Relaxed crystal structures

NaMnFeF6 (P321), relaxed in r2SCAN+U:
{"group": "P321", "cell": {"a": 9.047, "c": 4.968}, "sites": [["Na", "3e", 0.3711, 0, 0], ["Mn", "3f", 0.703, 0, 0.5], ["Fe", "1a", 0, 0, 0], ["Fe", "2d", "1/3", "2/3", 0.5005], ["F", "6g", 0.1062, 0.9039, 0.7742], ["F", "6g", 0.4058, 0.535, 0.7153], ["F", "6g", 0.2303, 0.7728, 0.287]]}

Li3Fe5VF18 (P321), relaxed in r2SCAN+U:
{"group": "P321", "cell": {"a": 8.831, "c": 4.563}, "sites": [["Li", "3e", 0.3652, 0, 0], ["Fe", "3f", 0.6891, 0, 0.5], ["V", "1a", 0, 0, 0], ["Fe", "2d", "1/3", "2/3", 0.4985], ["F", "6g", 0.1134, 0.9021, 0.7659], ["F", "6g", 0.4277, 0.5467, 0.7318], ["F", "6g", 0.2353, 0.7807, 0.2652]]}

Li2NiFe3F12 (P2), relaxed in r2SCAN+U:
{"group": "P2", "cell": {"a": 5.014, "b": 8.776, "c": 4.499, "beta": 89.86}, "sites": [["Ni", "1a", 0, 0.005, 0], ["Li", "1a", 0, 0.6572, 0], ["Li", "1c", 0.5, 0.1921, 0], ["Fe", "1b", 0, 0.323, 0.5], ["Fe", "1d", 0.5, 0.5152, 0.5], ["Fe", "1d", 0.5, 0.8628, 0.5], ["F", "2e", 0.1623, 0.173, 0.2404], ["F", "2e", 0.1843, 0.8481, 0.2426], ["F", "2e", 0.1513, 0.4889, 0.2585], ["F", "2e", 0.6635, 0.6936, 0.275], ["F", "2e", 0.674, 0.3363, 0.2697], ["F", "2e", 0.6669, 0.0124, 0.2474]]}

Li2NiFe3F12 (P2), relaxed in HSE06:
{"group": "P2", "cell": {"a": 5.001, "b": 8.865, "c": 4.544, "beta": 89.91}, "sites": [["Ni", "1a", 0, 0.005, 0], ["Li", "1a", 0, 0.6608, 0], ["Li", "1c", 0.5, 0.195, 0], ["Fe", "1b", 0, 0.3189, 0.5], ["Fe", "1d", 0.5, 0.5188, 0.5], ["Fe", "1d", 0.5, 0.8619, 0.5], ["F", "2e", 0.1606, 0.174, 0.239], ["F", "2e", 0.1872, 0.8506, 0.2413], ["F", "2e", 0.1613, 0.489, 0.27], ["F", "2e", 0.668, 0.6973, 0.2761], ["F", "2e", 0.6819, 0.3361, 0.2701], ["F", "2e", 0.668, 0.0107, 0.25]]}

Li2NiFe3F12 (Cmm2), relaxed in r2SCAN+U:
{"group": "Cmm2", "cell": {"a": 6.574, "b": 6.586, "c": 9.187}, "sites": [["Li", "2a", 0, 0, 0.007], ["Fe", "2a", 0, 0, 0.3497], ["Ni", "2a", 0, 0, 0.6807], ["Li", "2b", 0, 0.5, 0.5125], ["Fe", "2b", 0, 0.5, 0.8413], ["Fe", "2b", 0, 0.5, 0.1786], ["F", "4d", 0.302, 0, -0.0006], ["F", "4d", 0.2933, 0, 0.3504], ["F", "4d", 0.3033, 0, 0.6839], ["F", "4e", 0, 0.1942, 0.5097], ["F", "4e", 0, 0.2045, 0.8416], ["F", "4e", 0, 0.1949, 0.188]]}

Li2NiFe3F12 (P321), relaxed in r2SCAN+U:
{"group": "P321", "cell": {"a": 8.573, "c": 9.089}, "sites": [["Li", "1a", 0, 0, 0], ["Li", "1b", 0, 0, 0.5], ["Li", "2d", "1/3", "2/3", 0.2491], ["Li", "2d", "1/3", "2/3", 0.7599], ["Ni", "3e", 0.3487, 0, 0], ["Fe", "3f", 0.3498, 0, 0.5], ["Fe", "6g", 0.6845, -0.0007, 0.2462], ["F", "6g", 0.1082, 0.8884, 0.377], ["F", "6g", 0.1161, 0.8912, 0.8825], ["F", "6g", 0.4257, 0.5339, 0.3648], ["F", "6g", 0.4318, 0.5379, 0.8713], ["F", "6g", 0.2224, 0.7842, 0.1328], ["F", "6g", 0.2216, 0.7836, 0.6381]]}
